Relaxed structures from a DFT study of SiMe3(OMe) adsorbed on Ru(0001), with a full layer of H in fcc hollows

They can include metastable forms and reference structures, such as a clean host or a free molecule. Learned potentials proposed many of the starting structures, and made any amorphous part.

A slab (C4H28ORu64Si), relaxed in r2SCAN+rVV10 with the first 32 atoms held:
98
Lattice="10.788 0 0 -5.394 9.3427 0 0 0 28" pbc="T T F"
Ru 0 1.557 5
Ru 2.697 1.557 5
Ru 5.394 1.557 5
Ru 8.091 1.557 5
Ru -1.349 3.893 5
Ru 1.349 3.893 5
Ru 4.045 3.893 5
Ru 6.743 3.893 5
Ru -2.697 6.229 5
Ru 0 6.229 5
Ru 2.697 6.229 5
Ru 5.394 6.229 5
Ru -4.045 8.564 5
Ru -1.349 8.564 5
Ru 1.349 8.564 5
Ru 4.045 8.564 5
Ru 1.349 0.779 7.126
Ru 4.045 0.779 7.126
Ru 6.743 0.779 7.126
Ru 9.44 0.779 7.126
Ru 0 3.114 7.126
Ru 2.697 3.114 7.126
Ru 5.394 3.114 7.126
Ru 8.091 3.114 7.126
Ru -1.349 5.45 7.126
Ru 1.349 5.45 7.126
Ru 4.045 5.45 7.126
Ru 6.743 5.45 7.126
Ru -2.697 7.786 7.126
Ru 0 7.786 7.126
Ru 2.697 7.786 7.126
Ru 5.394 7.786 7.126
Ru 0.006 1.554 9.235
Ru 2.702 1.554 9.235
Ru 5.399 1.555 9.232
Ru 8.096 1.555 9.231
Ru -1.344 3.891 9.23
Ru 1.354 3.891 9.232
Ru 4.051 3.89 9.231
Ru 6.747 3.89 9.232
Ru -2.692 6.226 9.232
Ru 0.005 6.226 9.232
Ru 2.702 6.226 9.232
Ru 5.4 6.226 9.231
Ru -4.04 8.562 9.234
Ru -1.343 8.562 9.232
Ru 1.353 8.562 9.232
Ru 4.051 8.562 9.233
Ru 1.358 0.773 11.341
Ru 4.051 0.772 11.339
Ru 6.75 0.775 11.337
Ru 9.448 0.774 11.337
Ru 0.007 3.111 11.336
Ru 2.705 3.111 11.334
Ru 5.402 3.111 11.338
Ru 8.099 3.111 11.337
Ru -1.341 5.445 11.337
Ru 1.356 5.446 11.337
Ru 4.054 5.445 11.337
Ru 6.75 5.445 11.337
Ru -2.688 7.785 11.338
Ru 0.007 7.782 11.337
Ru 2.704 7.782 11.337
Ru 5.402 7.783 11.335
H -1.333 2.335 12.371
H 1.349 2.342 12.351
H 4.058 2.324 12.369
H 6.754 2.33 12.374
H -2.687 4.667 12.375
H 0.012 4.666 12.375
H 2.708 4.673 12.371
H 5.403 4.667 12.376
H -4.027 6.999 12.363
H -1.339 7 12.373
H 1.359 7.001 12.373
H 4.052 6.999 12.371
H -2.675 9.33 12.378
H 0.012 9.337 12.374
H 2.703 9.333 12.37
H 5.394 9.334 12.367
H 2.723 2.827 14.416
H 5.625 7.763 14.363
H 9.234 0.838 14.472
H 1.038 3.209 14.809
O 1.578 1.195 14.861
C 1.885 2.561 15.065
H -3.738 7.612 15.391
C 6.011 7.948 15.368
C 9.545 1.046 15.499
H 9.477 2.127 15.652
Si 0.479 0.402 15.821
H 2.18 2.756 16.102
H 5.437 7.327 16.06
H 8.819 0.575 16.166
C 0.919 0.667 17.618
H 1.954 0.382 17.819
H 0.791 1.707 17.927
H 0.277 0.059 18.26

A slab (C4H28ORu64Si), relaxed in r2SCAN+rVV10 with the first 32 atoms held:
98
Lattice="10.788 0 0 -5.394 9.3427 0 0 0 28" pbc="T T F"
Ru 0 1.557 5
Ru 2.697 1.557 5
Ru 5.394 1.557 5
Ru 8.091 1.557 5
Ru -1.349 3.893 5
Ru 1.349 3.893 5
Ru 4.045 3.893 5
Ru 6.743 3.893 5
Ru -2.697 6.229 5
Ru 0 6.229 5
Ru 2.697 6.229 5
Ru 5.394 6.229 5
Ru -4.045 8.564 5
Ru -1.349 8.564 5
Ru 1.349 8.564 5
Ru 4.045 8.564 5
Ru 1.349 0.779 7.126
Ru 4.045 0.779 7.126
Ru 6.743 0.779 7.126
Ru 9.44 0.779 7.126
Ru 0 3.114 7.126
Ru 2.697 3.114 7.126
Ru 5.394 3.114 7.126
Ru 8.091 3.114 7.126
Ru -1.349 5.45 7.126
Ru 1.349 5.45 7.126
Ru 4.045 5.45 7.126
Ru 6.743 5.45 7.126
Ru -2.697 7.786 7.126
Ru 0 7.786 7.126
Ru 2.697 7.786 7.126
Ru 5.394 7.786 7.126
Ru 0.005 1.554 9.232
Ru 2.703 1.555 9.235
Ru 5.399 1.554 9.232
Ru 8.096 1.555 9.232
Ru -1.344 3.891 9.23
Ru 1.354 3.89 9.235
Ru 4.05 3.89 9.234
Ru 6.747 3.89 9.233
Ru -2.692 6.226 9.232
Ru 0.004 6.226 9.231
Ru 2.702 6.226 9.232
Ru 5.399 6.226 9.231
Ru -4.04 8.561 9.231
Ru -1.344 8.562 9.232
Ru 1.353 8.562 9.232
Ru 4.051 8.562 9.232
Ru 1.356 0.774 11.334
Ru 4.054 0.777 11.339
Ru 6.749 0.775 11.337
Ru 9.448 0.775 11.338
Ru 0.006 3.111 11.336
Ru 2.707 3.11 11.341
Ru 5.399 3.109 11.339
Ru 8.099 3.11 11.337
Ru -1.342 5.445 11.336
Ru 1.357 5.446 11.336
Ru 4.052 5.445 11.335
Ru 6.751 5.446 11.337
Ru -2.69 7.781 11.337
Ru 0.007 7.782 11.336
Ru 2.704 7.782 11.337
Ru 5.403 7.782 11.337
H -1.337 2.329 12.375
H 1.343 2.333 12.354
H 4.068 2.322 12.379
H 6.753 2.331 12.373
H -2.687 4.666 12.374
H 0.008 4.658 12.369
H 2.703 4.677 12.367
H 5.408 4.66 12.367
H -4.037 7.002 12.376
H -1.337 7.001 12.374
H 1.36 7.008 12.369
H 4.056 7.01 12.368
H -5.387 9.334 12.374
H -2.681 9.337 12.369
H 0.01 9.336 12.374
H 2.708 9.337 12.373
H 4.09 5.461 14.352
H 1.081 5.655 14.437
H 1.849 0.963 14.457
H 0.571 2.122 14.863
O 2.53 2.84 14.886
C 1.593 1.803 15.106
C 4.114 5.103 15.384
H 4.984 4.45 15.49
C 1.048 5.265 15.458
H 0.116 4.706 15.567
Si 2.545 4.21 15.823
H 4.261 5.973 16.03
H 1.615 1.455 16.145
H 0.999 6.121 16.137
C 2.536 3.729 17.629
H 3.345 3.031 17.859
H 1.595 3.263 17.926
H 2.671 4.613 18.257

A slab (C4H28ORu64Si), relaxed in r2SCAN+rVV10 with the first 32 atoms held:
98
Lattice="10.788 0 0 -5.394 9.3427 0 0 0 28" pbc="T T F"
Ru 0 1.557 5
Ru 2.697 1.557 5
Ru 5.394 1.557 5
Ru 8.091 1.557 5
Ru -1.349 3.893 5
Ru 1.349 3.893 5
Ru 4.045 3.893 5
Ru 6.743 3.893 5
Ru -2.697 6.229 5
Ru 0 6.229 5
Ru 2.697 6.229 5
Ru 5.394 6.229 5
Ru -4.045 8.564 5
Ru -1.349 8.564 5
Ru 1.349 8.564 5
Ru 4.045 8.564 5
Ru 1.349 0.779 7.126
Ru 4.045 0.779 7.126
Ru 6.743 0.779 7.126
Ru 9.44 0.779 7.126
Ru 0 3.114 7.126
Ru 2.697 3.114 7.126
Ru 5.394 3.114 7.126
Ru 8.091 3.114 7.126
Ru -1.349 5.45 7.126
Ru 1.349 5.45 7.126
Ru 4.045 5.45 7.126
Ru 6.743 5.45 7.126
Ru -2.697 7.786 7.126
Ru 0 7.786 7.126
Ru 2.697 7.786 7.126
Ru 5.394 7.786 7.126
Ru 0.006 1.554 9.235
Ru 2.702 1.555 9.235
Ru 5.399 1.554 9.232
Ru 8.096 1.555 9.232
Ru -1.344 3.89 9.231
Ru 1.353 3.89 9.232
Ru 4.051 3.89 9.231
Ru 6.747 3.89 9.231
Ru -2.692 6.225 9.231
Ru 0.005 6.226 9.231
Ru 2.702 6.226 9.232
Ru 5.4 6.226 9.231
Ru -4.04 8.562 9.234
Ru -1.344 8.561 9.232
Ru 1.354 8.562 9.233
Ru 4.05 8.561 9.231
Ru 1.357 0.774 11.34
Ru 4.053 0.773 11.338
Ru 6.75 0.774 11.338
Ru 9.448 0.773 11.338
Ru 0.009 3.11 11.337
Ru 2.704 3.109 11.335
Ru 5.401 3.11 11.338
Ru 8.097 3.11 11.336
Ru -1.341 5.445 11.338
Ru 1.355 5.446 11.337
Ru 4.054 5.446 11.337
Ru 6.75 5.444 11.336
Ru -2.687 7.784 11.336
Ru 0.007 7.782 11.337
Ru 2.705 7.782 11.338
Ru 5.399 7.783 11.336
H -1.344 2.326 12.363
H 1.358 2.339 12.367
H 4.057 2.327 12.372
H 6.752 2.33 12.374
H -2.686 4.667 12.375
H 0.011 4.666 12.376
H 2.708 4.678 12.364
H 5.403 4.665 12.376
H -4.039 6.998 12.359
H -1.339 7.001 12.374
H 1.359 7.001 12.373
H 4.056 6.999 12.374
H -2.674 9.327 12.37
H 0.012 9.336 12.374
H 2.708 9.337 12.375
H 5.396 9.335 12.372
H 2.591 3.408 14.362
H -0.352 2.728 14.485
H -3.393 7.814 14.5
H 5.754 8.428 14.76
O 1.909 0.475 14.876
C -3.99 8.514 15.088
C 2.695 3.11 15.408
H 9.826 1.454 15.54
C -0.264 2.294 15.484
H 3.726 2.782 15.559
Si 1.49 1.762 15.836
H 2.526 3.998 16.022
H -3.926 8.221 16.142
H -0.599 3.047 16.203
C 1.644 1.278 17.635
H 0.9 0.534 17.931
H 2.633 0.87 17.855
H 1.497 2.152 18.273

A slab (C4H28ORu64Si), relaxed in rev-vdW-DF2 with the first 32 atoms held:
98
Lattice="10.8452 0 0 -5.4226 9.3922 0 0 0 28.1484" pbc="T T F"
Ru 0 1.565 5.027
Ru 2.711 1.565 5.027
Ru 5.423 1.565 5.027
Ru 8.134 1.565 5.027
Ru -1.356 3.914 5.027
Ru 1.356 3.914 5.027
Ru 4.066 3.914 5.027
Ru 6.779 3.914 5.027
Ru -2.711 6.262 5.027
Ru 0 6.262 5.027
Ru 2.711 6.262 5.027
Ru 5.423 6.262 5.027
Ru -4.066 8.609 5.027
Ru -1.356 8.609 5.027
Ru 1.356 8.609 5.027
Ru 4.066 8.609 5.027
Ru 1.356 0.783 7.164
Ru 4.066 0.783 7.164
Ru 6.779 0.783 7.164
Ru 9.49 0.783 7.164
Ru 0 3.131 7.164
Ru 2.711 3.131 7.164
Ru 5.423 3.131 7.164
Ru 8.134 3.131 7.164
Ru -1.356 5.479 7.164
Ru 1.356 5.479 7.164
Ru 4.066 5.479 7.164
Ru 6.779 5.479 7.164
Ru -2.711 7.827 7.164
Ru 0 7.827 7.164
Ru 2.711 7.827 7.164
Ru 5.423 7.827 7.164
Ru 0.006 1.562 9.281
Ru 2.716 1.563 9.282
Ru 5.428 1.563 9.279
Ru 8.139 1.563 9.28
Ru -1.351 3.911 9.28
Ru 1.361 3.911 9.28
Ru 4.073 3.911 9.28
Ru 6.784 3.911 9.28
Ru -2.707 6.259 9.28
Ru 0.005 6.259 9.28
Ru 2.717 6.259 9.28
Ru 5.428 6.258 9.28
Ru -4.062 8.607 9.283
Ru -1.35 8.607 9.281
Ru 1.361 8.607 9.281
Ru 4.072 8.607 9.28
Ru 1.363 0.78 11.398
Ru 4.074 0.777 11.393
Ru 6.785 0.78 11.396
Ru 9.498 0.779 11.394
Ru 0.009 3.126 11.395
Ru 2.716 3.128 11.395
Ru 5.431 3.127 11.395
Ru 8.141 3.127 11.396
Ru -1.349 5.476 11.395
Ru 1.363 5.475 11.395
Ru 4.074 5.476 11.396
Ru 6.786 5.476 11.396
Ru -2.704 7.823 11.397
Ru 0.007 7.823 11.396
Ru 2.719 7.822 11.395
Ru 5.43 7.823 11.396
H -1.346 2.343 12.437
H 4.075 2.349 12.429
H 6.787 2.342 12.444
H 1.37 2.354 12.442
H -2.7 4.69 12.442
H 0.01 4.696 12.435
H 2.72 4.689 12.443
H 5.432 4.69 12.441
H -4.058 7.043 12.443
H -1.345 7.039 12.442
H 1.365 7.038 12.441
H 4.077 7.04 12.443
H -2.697 9.379 12.435
H 0.013 9.387 12.44
H 2.716 9.385 12.436
H 5.428 9.379 12.434
H 9.575 0.539 14.476
H 3.767 0.792 14.556
H -0.165 3.391 14.553
H 3.183 2.446 14.893
O 1.771 0.9 15.023
C 3.095 1.385 15.195
C 9.891 0.369 15.517
C 0.153 3.254 15.598
H 4.718 8.694 15.622
H 1.039 3.887 15.764
Si 0.503 1.448 15.968
H 9.03 0.585 16.167
H 3.434 1.285 16.241
H -0.652 3.639 16.245
C 0.942 1.253 17.783
H 1.219 0.214 18.018
H 1.78 1.903 18.079
H 0.082 1.522 18.416

A slab (C4H28ORu64Si), relaxed in vdW-DF2 with the first 32 atoms held:
98
Lattice="11.1785 0 0 -5.5893 9.6809 0 0 0 29.0136" pbc="T T F"
Ru 0 1.613 5.181
Ru 2.795 1.613 5.181
Ru 5.589 1.613 5.181
Ru 8.384 1.613 5.181
Ru -1.398 4.034 5.181
Ru 1.398 4.034 5.181
Ru 4.191 4.034 5.181
Ru 6.987 4.034 5.181
Ru -2.795 6.455 5.181
Ru 0 6.455 5.181
Ru 2.795 6.455 5.181
Ru 5.589 6.455 5.181
Ru -4.191 8.874 5.181
Ru -1.398 8.874 5.181
Ru 1.398 8.874 5.181
Ru 4.191 8.874 5.181
Ru 1.398 0.807 7.384
Ru 4.191 0.807 7.384
Ru 6.987 0.807 7.384
Ru 9.782 0.807 7.384
Ru 0 3.227 7.384
Ru 2.795 3.227 7.384
Ru 5.589 3.227 7.384
Ru 8.384 3.227 7.384
Ru -1.398 5.647 7.384
Ru 1.398 5.647 7.384
Ru 4.191 5.647 7.384
Ru 6.987 5.647 7.384
Ru -2.795 8.068 7.384
Ru 0 8.068 7.384
Ru 2.795 8.068 7.384
Ru 5.589 8.068 7.384
Ru 0.006 1.61 9.566
Ru 2.799 1.61 9.567
Ru 5.595 1.611 9.564
Ru 8.389 1.611 9.565
Ru -1.392 4.031 9.565
Ru 1.403 4.031 9.565
Ru 4.198 4.031 9.565
Ru 6.992 4.031 9.566
Ru -2.79 6.451 9.565
Ru 0.005 6.451 9.566
Ru 2.801 6.451 9.565
Ru 5.595 6.451 9.566
Ru -4.187 8.872 9.568
Ru -1.392 8.871 9.566
Ru 1.403 8.871 9.566
Ru 4.198 8.87 9.566
Ru 1.402 0.803 11.749
Ru 4.198 0.802 11.744
Ru 6.992 0.804 11.747
Ru 9.789 0.803 11.743
Ru 0.008 3.222 11.744
Ru 2.799 3.224 11.747
Ru 5.596 3.223 11.747
Ru 8.39 3.224 11.747
Ru -1.392 5.645 11.746
Ru 1.404 5.644 11.746
Ru 4.197 5.644 11.748
Ru 6.993 5.644 11.747
Ru -2.789 8.063 11.748
Ru 0.006 8.064 11.747
Ru 2.801 8.062 11.746
Ru 5.596 8.064 11.748
H -1.391 2.419 12.764
H 1.406 2.428 12.768
H 4.195 2.419 12.764
H 6.994 2.416 12.772
H -2.787 4.835 12.771
H 0.006 4.84 12.763
H 2.8 4.835 12.772
H 5.595 4.836 12.769
H -4.186 7.26 12.771
H -1.391 7.257 12.771
H 1.403 7.257 12.77
H 4.198 7.258 12.772
H -2.782 9.671 12.761
H 0.007 9.678 12.77
H 2.796 9.675 12.763
H 5.589 9.67 12.764
H 9.704 0.727 14.905
H -0.223 3.567 15.014
H 3.562 0.729 15.084
H 3.075 2.414 15.363
O 1.564 0.958 15.528
C 2.935 1.379 15.696
C 9.963 0.569 15.954
C 0.045 3.413 16.063
H 4.549 9.18 16.098
H 0.949 3.997 16.263
Si 0.296 1.578 16.445
H 9.094 0.853 16.556
H 3.253 1.292 16.74
H -0.758 3.834 16.676
C 0.669 1.366 18.288
H 0.865 0.319 18.535
H 1.537 1.953 18.603
H -0.181 1.697 18.892
